Relaxed surfaces of HfVSi2 (Pbam)

Miller indices refer to the conventional cell with roughly a = 9.2 Å, b = 9.9 Å, c = 8.1 Å. A slab's termination, or an adsorbate's site, needn't be the most stable one. Unless it was free, the lattice is the bulk crystal's, which may come from another functional.

A (110) slab (24 Hf, 48 Si and 24 V atoms, net moment 7.3 μB), relaxed in r2SCAN:
96
Lattice="8.0649 0 0 0 13.483 0 0 0 27.4183" pbc="T T F"
Si 0 2.545 7.487
Si 0 9.454 7.778
Si 2.77 6.545 7.964
Si 5.295 6.545 7.964
Hf 2.012 11.229 7.955
Hf 6.053 11.229 7.955
V 1.825 0.92 8.098
V 6.24 0.92 8.098
Si 4.032 2.142 8.087
Hf 0 6.57 8.085
Si 4.032 9.374 8.287
Hf 2.029 3.947 8.54
Hf 6.036 3.947 8.54
Si 4.032 13.048 8.553
Si 0 12.847 8.761
V 1.887 8.564 9.114
V 6.178 8.564 9.114
Hf 0 1.861 10.217
Si 0 4.713 10.208
Si 4.032 4.872 10.246
Si 2.777 1.904 10.273
Si 5.288 1.904 10.273
Si 4.032 7.709 10.261
V 2.012 12.969 10.285
V 6.053 12.969 10.285
V 1.974 6.264 10.391
V 6.091 6.264 10.391
Si 2.809 10.54 10.429
Si 5.256 10.54 10.429
Hf 0 10.625 10.433
Si 0 7.785 10.585
V 2.017 3.95 11.501
V 6.048 3.95 11.501
Si 4.032 12.916 11.772
Si 0 13.048 11.837
Hf 2.006 8.614 12.262
Hf 6.059 8.614 12.262
V 1.998 11.672 12.524
V 6.066 11.672 12.524
Si 0 3.217 12.668
Si 4.032 3.27 12.693
Hf 0 5.975 12.719
Si 2.82 5.997 12.748
Si 5.245 5.997 12.748
Hf 1.987 1.201 12.85
Hf 6.078 1.201 12.85
Si 0 10.426 13.185
Si 4.032 10.461 13.184
Si 0 8.29 14.233
Si 4.032 8.255 14.234
Hf 1.987 4.032 14.568
Hf 6.078 4.032 14.568
Si 0 2.016 14.75
Si 4.032 1.963 14.726
Hf 0 12.741 14.699
Si 2.82 12.719 14.67
Si 5.245 12.719 14.67
V 1.998 7.044 14.894
V 6.066 7.044 14.894
Hf 2.006 10.102 15.156
Hf 6.059 10.102 15.156
Si 0 5.669 15.581
Si 4.032 5.8 15.646
V 2.017 1.283 15.917
V 6.048 1.283 15.917
Si 0 10.931 16.834
Hf 0 8.091 16.985
Si 2.809 8.177 16.989
Si 5.256 8.177 16.989
V 1.974 12.452 17.027
V 6.091 12.452 17.027
Si 2.777 3.329 17.146
Si 5.288 3.329 17.146
V 2.012 5.747 17.134
V 6.053 5.747 17.134
Si 4.032 0.362 17.172
Si 0 0.52 17.211
Hf 0 3.372 17.202
Si 4.032 11.007 17.157
V 1.887 10.152 18.304
V 6.178 10.152 18.304
Si 0 5.869 18.658
Hf 2.029 1.286 18.879
Hf 6.036 1.286 18.879
Si 4.032 5.668 18.865
Si 4.032 9.342 19.131
Si 4.032 3.091 19.331
V 1.825 4.313 19.32
V 6.24 4.313 19.32
Hf 0 12.147 19.333
Hf 2.012 7.488 19.464
Hf 6.053 7.488 19.464
Si 2.77 12.171 19.454
Si 5.295 12.171 19.454
Si 0 9.262 19.64
Si 0 2.688 19.931

A (001) slab (24 Hf, 48 Si and 24 V atoms, net moment 8.2 μB), relaxed in r2SCAN with the first 36 atoms held:
96
Lattice="9.1715 0 0 0 9.8831 0 0 0 31.1297" pbc="T T F"
V 0 0 13.494
Hf 6.161 0.466 13.525
V 3.857 2.474 13.547
V 8.443 2.467 13.547
Hf 1.575 4.475 13.525
V 4.586 4.942 13.494
Hf 7.596 5.408 13.525
V 0.729 7.416 13.547
V 5.314 7.409 13.547
Hf 3.011 9.417 13.525
Si 1.571 1.796 14.343
Si 6.156 3.146 14.343
Si 3.015 6.737 14.343
Si 7.601 8.088 14.343
Si 8.191 0.973 15.565
Si 4.25 1.164 15.565
Si 8.836 3.778 15.565
Si 3.606 3.969 15.565
Si 5.566 5.914 15.565
Si 0.335 6.105 15.565
Si 4.921 8.719 15.565
Si 0.98 8.91 15.565
Si 1.571 1.796 16.786
Si 6.156 3.146 16.786
Si 3.015 6.737 16.786
Si 7.601 8.088 16.786
V 0 0 17.636
Hf 6.161 0.466 17.605
V 3.857 2.474 17.583
V 8.443 2.467 17.583
Hf 1.575 4.475 17.605
V 4.586 4.942 17.636
Hf 7.596 5.408 17.605
V 0.729 7.416 17.583
V 5.314 7.409 17.583
Hf 3.011 9.417 17.605
Si 4.19 1.035 7.544
Si 8.649 1.054 7.504
Si 0.523 8.829 7.504
Si 4.981 8.849 7.544
Si 3.488 4.461 7.559
Si 5.684 5.422 7.559
Si 1.533 1.824 8.879
Si 6.189 3.25 8.86
Si 2.982 6.633 8.86
Si 7.638 8.059 8.879
V 3.846 2.503 9.376
V 8.435 2.482 9.411
V 0.737 7.401 9.411
V 5.326 7.38 9.376
Hf 6.196 0.524 9.521
Hf 2.976 9.359 9.521
Hf 1.589 4.442 9.582
Hf 7.583 5.442 9.582
V 0 0 9.657
V 4.586 4.942 9.698
Si 7.961 1.095 11.537
Si 4.224 1.173 11.48
Si 8.807 3.77 11.504
Si 0.364 6.113 11.504
Si 4.947 8.71 11.48
Si 1.211 8.788 11.537
Hf 1.518 1.749 11.602
Hf 6.1 3.185 11.598
Si 3.374 3.835 11.554
Si 5.797 6.048 11.554
Hf 3.071 6.698 11.598
Hf 7.654 8.134 11.602
Hf 1.53 1.768 19.537
Hf 6.118 3.169 19.544
Hf 3.054 6.715 19.544
Hf 7.642 8.115 19.537
Si 8 1.041 19.59
Si 4.231 1.161 19.603
Si 8.811 3.776 19.621
Si 3.423 3.901 19.608
Si 5.748 5.982 19.608
Si 0.36 6.108 19.621
Si 4.941 8.723 19.603
Si 1.171 8.842 19.59
Hf 6.177 0.506 21.483
Hf 1.585 4.433 21.513
Hf 7.586 5.45 21.513
Hf 2.994 9.377 21.483
V 0 0 21.597
V 4.586 4.942 21.632
V 8.478 2.394 21.694
V 3.903 2.479 21.68
V 5.268 7.404 21.68
V 0.694 7.489 21.694
Si 1.634 1.752 22.32
Si 6.214 3.179 22.335
Si 2.957 6.704 22.335
Si 7.537 8.131 22.32
Si 8.763 3.906 23.53
Si 0.409 5.977 23.53

A (100) slab (24 Hf, 48 Si and 24 V atoms, net moment 10.2 μB), relaxed in r2SCAN:
96
Lattice="8.0649 0 0 0 9.8831 0 0 0 31.9074" pbc="T T F"
Si 2.776 3.157 7.473
Si 5.289 3.157 7.473
Hf 1.929 0.615 7.697
Hf 6.135 0.615 7.697
Hf 0 3.141 7.652
Si 0 6.017 7.899
Si 4.032 5.716 8.208
V 2.078 7.401 8.302
V 5.987 7.401 8.302
Si 0 8.715 8.543
Si 4.032 8.935 8.496
V 1.917 4.912 9.027
V 6.148 4.912 9.027
Si 4.032 1.25 9.424
Si 0 1.102 9.493
V 1.986 2.473 9.823
V 6.079 2.473 9.823
Si 4.032 3.939 10.064
Si 0 3.918 10.319
Hf 0 6.728 10.593
Si 2.815 6.687 10.614
Si 5.25 6.687 10.614
Hf 2.012 9.395 10.639
Hf 6.052 9.395 10.639
Si 2.821 1.777 12.096
Si 5.244 1.777 12.096
Hf 1.996 4.465 12.102
Hf 6.069 4.465 12.102
Hf 0 1.779 12.165
Si 0 8.855 12.452
Si 4.032 8.94 12.616
V 2.011 7.414 12.91
V 6.054 7.414 12.91
Si 0 6.081 13.296
Si 4.032 6.109 13.334
V 1.961 9.871 13.662
V 6.104 9.871 13.662
Si 0 3.797 14.028
Si 4.032 3.776 14.013
V 2.011 2.457 14.401
V 6.054 2.457 14.401
Si 4.032 0.963 14.627
Si 0 1.019 14.858
Hf 1.992 5.4 15.237
Hf 6.073 5.4 15.237
Hf 0 8.095 15.178
Si 2.813 8.077 15.218
Si 5.252 8.077 15.218
Hf 1.992 0.459 16.67
Hf 6.073 0.459 16.67
Si 2.813 3.135 16.689
Si 5.252 3.135 16.689
Hf 0 3.153 16.73
Si 0 5.96 17.05
Si 4.032 5.904 17.281
V 2.011 7.398 17.506
V 6.054 7.398 17.506
Si 0 8.739 17.879
Si 4.032 8.718 17.894
V 1.961 4.929 18.246
V 6.104 4.929 18.246
Si 0 1.14 18.611
Si 4.032 1.167 18.574
V 2.011 2.472 18.998
V 6.054 2.472 18.998
Si 4.032 3.998 19.292
Si 0 3.913 19.456
Hf 0 6.72 19.742
Si 2.821 6.719 19.811
Si 5.244 6.719 19.811
Hf 1.996 9.406 19.806
Hf 6.069 9.406 19.806
Si 2.815 1.746 21.293
Si 5.25 1.746 21.293
Hf 0 1.786 21.314
Hf 2.012 4.454 21.268
Hf 6.052 4.454 21.268
Si 0 8.859 21.589
Si 4.032 8.88 21.844
V 1.986 7.415 22.084
V 6.079 7.415 22.084
Si 0 6.043 22.415
Si 4.032 6.192 22.483
V 1.917 9.854 22.88
V 6.148 9.854 22.88
Si 0 3.774 23.364
Si 4.032 3.993 23.412
V 2.078 2.46 23.605
V 5.987 2.46 23.605
Si 4.032 0.774 23.699
Si 0 1.075 24.008
Hf 1.929 5.556 24.211
Hf 6.135 5.556 24.211
Hf 0 8.083 24.255
Si 2.776 8.099 24.434
Si 5.289 8.099 24.434

A (010) slab (24 Hf, 48 Si and 24 V atoms, net moment 1.3 μB), relaxed in r2SCAN with the first 52 atoms held:
96
Lattice="8.0649 0 0 0 9.1715 0 0 0 34.2998" pbc="T T F"
Hf 1.992 1.575 11.975
Hf 6.073 1.575 11.975
V 1.961 4.586 12.442
V 6.104 4.586 12.442
Hf 1.992 7.596 12.908
Hf 6.073 7.596 12.908
Si 4.032 5.566 13.414
Si 0 5.778 13.474
Si 4.032 0.335 13.605
Si 0 0.36 13.584
Si 2.811 3.015 14.237
Si 5.254 3.015 14.237
Hf 0 3.065 14.219
V 2.014 0.729 14.916
V 6.051 0.729 14.916
V 2.014 5.314 14.909
V 6.051 5.314 14.909
Si 2.811 7.601 15.588
Si 5.254 7.601 15.588
Hf 0 7.651 15.606
Si 0 4.946 16.24
Si 4.032 4.921 16.219
Si 4.032 0.98 16.41
Si 0 1.193 16.351
Hf 1.992 3.011 16.917
Hf 6.073 3.011 16.917
V 1.961 0 17.383
V 6.104 0 17.383
Hf 1.992 6.161 17.85
Hf 6.073 6.161 17.85
Si 0 7.979 18.416
Si 4.032 8.191 18.356
Si 0 4.226 18.526
Si 4.032 4.25 18.547
Hf 0 1.52 19.161
Si 2.811 1.571 19.179
Si 5.254 1.571 19.179
V 2.014 3.857 19.857
V 6.051 3.857 19.857
V 2.014 8.443 19.85
V 6.051 8.443 19.85
Hf 0 6.106 20.547
Si 2.811 6.156 20.529
Si 5.254 6.156 20.529
Si 0 8.812 21.182
Si 4.032 8.836 21.161
Si 0 3.393 21.292
Si 4.032 3.606 21.352
Hf 1.992 1.575 21.858
Hf 6.073 1.575 21.858
V 1.961 4.586 22.325
V 6.104 4.586 22.325
V 2.013 9.161 7.614
V 6.052 9.161 7.614
Hf 1.972 6.156 8.105
Hf 6.093 6.156 8.105
Si 0 4.366 8.273
Si 0 8.003 8.413
Si 4.032 7.932 8.489
Si 4.032 4.476 8.913
Hf 0 1.558 9.275
Si 2.807 1.68 9.318
Si 5.258 1.68 9.318
V 1.847 3.906 9.882
V 6.217 3.906 9.882
V 2.015 8.457 9.924
V 6.05 8.457 9.924
Hf 0 6.115 10.624
Si 2.802 6.143 10.672
Si 5.263 6.143 10.672
Si 4.032 3.549 11.303
Si 0 8.832 11.283
Si 4.032 8.855 11.26
Si 0 3.385 11.473
Hf 1.985 7.588 22.765
Hf 6.079 7.588 22.765
Si 0 5.784 23.327
Si 0 0.332 23.471
Si 4.032 5.63 23.465
Si 4.032 0.208 23.585
Si 2.774 2.996 24.095
Si 5.291 2.996 24.095
Hf 0 3.059 24.106
V 1.967 0.695 24.873
V 6.098 0.695 24.873
V 1.923 5.3 24.863
V 6.142 5.3 24.863
Hf 0 7.599 25.448
Si 2.803 7.578 25.435
Si 5.262 7.578 25.435
Si 4.032 1.47 25.949
Si 4.032 4.634 25.898
Si 0 1.182 26.313
Si 0 4.855 26.38
Hf 1.894 3.018 26.648
Hf 6.171 3.018 26.648
